Relaxed surfaces of PbSc7B12Bi (P3m1)

Miller indices refer to the conventional cell with roughly a = 3.2 Å, c = 59.1 Å. A slab's termination, or an adsorbate's site, needn't be the most stable one. Unless it was free, the lattice is the bulk crystal's, which may come from another functional.

A (0001) slab (24 B, 2 Bi, 2 Pb and 14 Sc atoms), relaxed in r2SCAN+rVV10 with the first 38 atoms held:
42
Lattice="3.176 0 0 -1.588 2.7505 0 0 0 70.3718" pbc="T T F"
B 1.588 0.917 11.719
B 0 1.834 11.704
Sc 0 0 13.494
B 1.588 0.917 15.235
B 0 1.834 15.235
Sc 0 0 16.989
B 1.588 0.917 18.743
B 0 1.834 18.743
Sc 0 0 20.495
B 1.588 0.917 22.248
B 0 1.834 22.248
Sc 0 0 24.001
B 1.588 0.917 25.755
B 0 1.834 25.755
Sc 0 0 27.499
B 1.588 0.917 29.283
B 0 1.834 29.275
Sc 0 0 30.952
Pb 0 1.834 33.579
Pb 0 1.834 36.793
Sc 0 0 39.42
B 1.588 0.917 41.089
B 0 1.834 41.096
Sc 0 0 42.873
B 1.588 0.917 44.617
B 0 1.834 44.616
Sc 0 0 46.371
B 1.588 0.917 48.124
B 0 1.834 48.124
Sc 0 0 49.877
B 1.588 0.917 51.629
B 0 1.834 51.629
Sc 0 0 53.382
B 1.588 0.917 55.137
B 0 1.834 55.137
Sc 0 0 56.878
B 1.588 0.917 58.667
B 0 1.834 58.653
Bi 1.588 0.917 7.455
Sc 0 0 10.049
Sc 0 0 60.323
Bi 0 1.834 62.916

A (10-10) slab (96 B, 8 Bi, 8 Pb and 56 Sc atoms), relaxed in r2SCAN+rVV10 with the first 84 atoms held:
168
Lattice="3.176 0 0 0 59.3156 0 0 0 28.6524" pbc="T T F"
Sc 0 4.234 12.034
Sc 0 7.687 12.034
Sc 0 11.185 12.034
Sc 0 14.691 12.034
Sc 0 18.196 12.034
Sc 0 21.692 12.034
Sc 0 25.137 12.034
Sc 0 34.179 12.034
Sc 0 37.624 12.034
Sc 0 41.119 12.034
Sc 0 44.625 12.034
Sc 0 48.131 12.034
Sc 0 51.629 12.034
Sc 0 55.081 12.034
Pb 1.588 1.607 12.951
B 1.588 5.91 12.951
B 1.588 9.431 12.951
B 1.588 12.938 12.951
B 1.588 16.443 12.951
B 1.588 19.951 12.951
B 1.588 23.467 12.951
Bi 1.588 27.736 12.951
B 1.588 35.834 12.951
B 1.588 39.365 12.951
B 1.588 42.872 12.951
B 1.588 46.377 12.951
B 1.588 49.885 12.951
B 1.588 53.405 12.951
Pb 1.588 57.708 12.951
B 0 5.903 13.868
B 0 9.431 13.868
B 0 12.938 13.868
B 0 16.443 13.868
B 0 19.951 13.868
B 0 23.482 13.868
Bi 0 31.58 13.868
B 0 35.849 13.868
B 0 39.365 13.868
B 0 42.872 13.868
B 0 46.377 13.868
B 0 49.885 13.868
B 0 53.412 13.868
Sc 1.588 4.234 14.785
Sc 1.588 7.687 14.785
Sc 1.588 11.185 14.785
Sc 1.588 14.691 14.785
Sc 1.588 18.196 14.785
Sc 1.588 21.692 14.785
Sc 1.588 25.137 14.785
Sc 1.588 34.179 14.785
Sc 1.588 37.624 14.785
Sc 1.588 41.119 14.785
Sc 1.588 44.625 14.785
Sc 1.588 48.131 14.785
Sc 1.588 51.629 14.785
Sc 1.588 55.081 14.785
Pb 0 1.607 15.701
B 0 5.91 15.701
B 0 9.431 15.701
B 0 12.938 15.701
B 0 16.443 15.701
B 0 19.951 15.701
B 0 23.467 15.701
Bi 0 27.736 15.701
B 0 35.834 15.701
B 0 39.365 15.701
B 0 42.872 15.701
B 0 46.377 15.701
B 0 49.885 15.701
B 0 53.405 15.701
Pb 0 57.708 15.701
B 1.588 5.903 16.618
B 1.588 9.431 16.618
B 1.588 12.938 16.618
B 1.588 16.443 16.618
B 1.588 19.951 16.618
B 1.588 23.482 16.618
Bi 1.588 31.58 16.618
B 1.588 35.849 16.618
B 1.588 39.365 16.618
B 1.588 42.872 16.618
B 1.588 46.377 16.618
B 1.588 49.885 16.618
B 1.588 53.412 16.618
Bi 0 32.423 7.467
B 1.588 5.942 7.888
B 1.588 16.347 7.869
B 1.588 20.075 7.89
B 1.588 46.26 7.869
B 1.588 49.891 7.871
B 1.588 53.577 7.897
B 0 5.942 8.347
B 0 16.344 8.331
B 0 20.075 8.338
B 0 46.249 8.337
B 0 49.888 8.346
B 0 53.571 8.366
Sc 1.588 34.429 9.134
Sc 1.588 4.169 9.341
Sc 1.588 18.202 9.32
Sc 1.588 21.962 9.322
Sc 1.588 48.087 9.35
Sc 1.588 51.717 9.331
Sc 1.588 7.778 9.353
Sc 1.588 11.173 9.412
Sc 1.588 14.542 9.365
Sc 1.588 37.687 9.406
Sc 1.588 41.106 9.412
Sc 1.588 44.462 9.368
Sc 1.588 55.283 9.417
Pb 0 1.605 9.946
Pb 0 57.843 9.991
B 0 5.932 10.229
B 0 16.396 10.22
B 0 19.997 10.219
B 0 46.304 10.229
B 0 49.883 10.23
B 0 53.474 10.24
B 0 9.474 10.28
B 0 12.887 10.288
B 0 35.911 10.262
B 0 39.371 10.269
B 0 42.803 10.287
B 0 23.374 10.416
Bi 1.588 31.725 10.678
B 1.588 5.927 11.131
B 1.588 16.414 11.118
B 1.588 19.983 11.11
B 1.588 35.9 11.137
B 1.588 46.33 11.126
B 1.588 49.885 11.128
B 1.588 53.446 11.145
B 1.588 9.459 11.158
B 1.588 12.905 11.165
B 1.588 23.482 11.161
B 1.588 39.372 11.151
B 1.588 42.83 11.165
Sc 0 18.205 17.43
Sc 0 48.132 17.429
Sc 0 51.62 17.423
Sc 0 4.263 17.54
Sc 0 7.589 17.464
Sc 0 11.181 17.501
Sc 0 14.804 17.479
Sc 0 21.667 17.537
Sc 0 34.058 17.456
Sc 0 37.573 17.496
Sc 0 41.135 17.48
Sc 0 44.735 17.476
Sc 0 55.044 17.546
Sc 0 25.194 17.582
B 1.588 23.423 18.384
B 1.588 9.358 18.509
B 1.588 13.01 18.506
B 1.588 35.754 18.494
B 1.588 39.364 18.502
B 1.588 42.952 18.508
Pb 1.588 1.623 18.58
Pb 1.588 57.67 18.594
B 0 9.359 18.98
B 0 13.009 18.974
B 0 35.766 18.977
B 0 39.36 18.988
B 0 42.94 18.979
Bi 1.588 27.525 19.124
B 0 23.48 19.166
Sc 1.588 24.484 20.517
Bi 0 26.727 21.982

A (10-10) slab (96 B, 8 Bi, 8 Pb and 56 Sc atoms), relaxed in r2SCAN+rVV10 with the first 84 atoms held:
168
Lattice="3.176 0 0 0 59.3156 0 0 0 26.8188" pbc="T T F"
B 1.588 5.903 11.117
B 1.588 9.431 11.117
B 1.588 12.938 11.117
B 1.588 16.443 11.117
B 1.588 19.951 11.117
B 1.588 23.482 11.117
Bi 1.588 31.58 11.117
B 1.588 35.849 11.117
B 1.588 39.365 11.117
B 1.588 42.872 11.117
B 1.588 46.377 11.117
B 1.588 49.885 11.117
B 1.588 53.412 11.117
Sc 0 4.234 12.034
Sc 0 7.687 12.034
Sc 0 11.185 12.034
Sc 0 14.691 12.034
Sc 0 18.196 12.034
Sc 0 21.692 12.034
Sc 0 25.137 12.034
Sc 0 34.179 12.034
Sc 0 37.624 12.034
Sc 0 41.119 12.034
Sc 0 44.625 12.034
Sc 0 48.131 12.034
Sc 0 51.629 12.034
Sc 0 55.081 12.034
Pb 1.588 1.607 12.951
B 1.588 5.91 12.951
B 1.588 9.431 12.951
B 1.588 12.938 12.951
B 1.588 16.443 12.951
B 1.588 19.951 12.951
B 1.588 23.467 12.951
Bi 1.588 27.736 12.951
B 1.588 35.834 12.951
B 1.588 39.365 12.951
B 1.588 42.872 12.951
B 1.588 46.377 12.951
B 1.588 49.885 12.951
B 1.588 53.405 12.951
Pb 1.588 57.708 12.951
B 0 5.903 13.868
B 0 9.431 13.868
B 0 12.938 13.868
B 0 16.443 13.868
B 0 19.951 13.868
B 0 23.482 13.868
Bi 0 31.58 13.868
B 0 35.849 13.868
B 0 39.365 13.868
B 0 42.872 13.868
B 0 46.377 13.868
B 0 49.885 13.868
B 0 53.412 13.868
Sc 1.588 4.234 14.785
Sc 1.588 7.687 14.785
Sc 1.588 11.185 14.785
Sc 1.588 14.691 14.785
Sc 1.588 18.196 14.785
Sc 1.588 21.692 14.785
Sc 1.588 25.137 14.785
Sc 1.588 34.179 14.785
Sc 1.588 37.624 14.785
Sc 1.588 41.119 14.785
Sc 1.588 44.625 14.785
Sc 1.588 48.131 14.785
Sc 1.588 51.629 14.785
Sc 1.588 55.081 14.785
Pb 0 1.607 15.701
B 0 5.91 15.701
B 0 9.431 15.701
B 0 12.938 15.701
B 0 16.443 15.701
B 0 19.951 15.701
B 0 23.467 15.701
Bi 0 27.736 15.701
B 0 35.834 15.701
B 0 39.365 15.701
B 0 42.872 15.701
B 0 46.377 15.701
B 0 49.885 15.701
B 0 53.405 15.701
Pb 0 57.708 15.701
B 1.588 19.953 7.849
Bi 0 32.049 7.844
B 1.588 5.916 7.878
B 1.588 16.351 7.855
B 1.588 23.552 7.856
B 1.588 46.286 7.857
B 1.588 49.892 7.855
B 1.588 53.571 7.883
B 0 5.921 8.337
B 0 16.336 8.325
B 0 19.946 8.333
B 0 23.57 8.336
B 0 46.272 8.327
B 0 49.89 8.335
B 0 53.565 8.352
Sc 1.588 34.274 9.214
Sc 1.588 4.151 9.338
Sc 1.588 7.76 9.333
Sc 1.588 14.55 9.345
Sc 1.588 18.166 9.342
Sc 1.588 21.744 9.332
Sc 1.588 25.305 9.34
Sc 1.588 44.486 9.347
Sc 1.588 48.101 9.344
Sc 1.588 51.711 9.319
Sc 1.588 11.171 9.394
Sc 1.588 37.643 9.396
Sc 1.588 41.106 9.394
Sc 1.588 55.275 9.409
Bi 0 27.85 9.858
Pb 0 1.593 9.953
Pb 0 57.832 9.988
B 0 5.921 10.219
B 0 16.384 10.222
B 0 19.943 10.223
B 0 23.52 10.22
B 0 35.862 10.246
B 0 39.359 10.247
B 0 46.32 10.222
B 0 49.887 10.222
B 0 53.467 10.227
B 0 9.464 10.259
B 0 12.888 10.265
B 0 42.815 10.262
B 1.588 5.852 16.567
B 1.588 9.395 16.598
B 1.588 12.98 16.6
B 1.588 16.497 16.557
B 1.588 19.956 16.571
B 1.588 23.453 16.573
B 1.588 35.796 16.598
B 1.588 39.372 16.596
B 1.588 42.932 16.596
B 1.588 46.438 16.556
B 1.588 49.897 16.57
B 1.588 53.403 16.581
Bi 1.588 31.466 16.96
Sc 0 18.208 17.425
Sc 0 21.672 17.423
Sc 0 48.147 17.424
Sc 0 51.62 17.418
Sc 0 4.245 17.531
Sc 0 7.571 17.458
Sc 0 11.183 17.498
Sc 0 14.823 17.472
Sc 0 34.011 17.478
Sc 0 37.572 17.487
Sc 0 41.151 17.477
Sc 0 44.765 17.471
Sc 0 55.036 17.543
Sc 0 25.041 17.605
B 1.588 9.345 18.493
B 1.588 13.027 18.491
B 1.588 35.746 18.483
B 1.588 39.37 18.485
B 1.588 42.982 18.493
Pb 1.588 1.61 18.583
Pb 1.588 57.655 18.593
B 0 9.35 18.962
B 0 13.022 18.957
Bi 1.588 27.263 18.978
B 0 35.764 18.963
B 0 39.363 18.97
B 0 42.967 18.963
